Relaxed point defects in Dy6Ni16Si7 (Fm-3m)

Each is one defect in a periodic cell, named by the atoms that it adds and removes. Nearby atoms may have rearranged, and its site needn't be the most stable one. Unless it was free, the lattice is the bulk crystal's, which may come from another functional.

One interstitial H atom (Dy6HNi16Si7), relaxed in PBEsol with the lattice free:
30
Lattice="5.8024 0 -5.8024 -5.8024 -5.8024 0 0 5.8024 -5.8024" pbc="T T T"
Ni 2.005 2.002 -9.617
Ni 3.817 3.815 -9.617
Dy 0.01 0.007 -9.161
Ni 3.817 2.002 -7.805
Ni 2.005 3.815 -7.805
Ni -1.392 -1.394 -7.211
Ni 1.411 -1.394 -7.211
Ni -1.392 1.409 -7.211
Ni 1.411 1.409 -7.211
Dy 0.01 -3.343 -5.81
Si -2.892 -2.894 -5.81
Dy -3.341 0.007 -5.81
Si 0.01 0.007 -5.81
Dy 3.36 0.007 -5.81
Dy 0.01 3.358 -5.81
Ni -1.392 -1.394 -4.409
Ni 1.411 -1.394 -4.409
Ni -1.392 1.409 -4.409
Ni 1.411 1.409 -4.409
Ni -1.986 -3.8 -3.815
Ni -3.798 -1.988 -3.815
Si -2.892 -5.795 -2.909
Si -5.793 -2.894 -2.909
Si 0.01 -2.894 -2.909
Si -2.892 0.007 -2.909
Dy 0.01 0.007 -2.459
Ni -3.798 -3.8 -2.003
Ni -1.986 -1.988 -2.003
H -5.793 -5.795 -0.008
Si -2.892 -2.894 -0.008
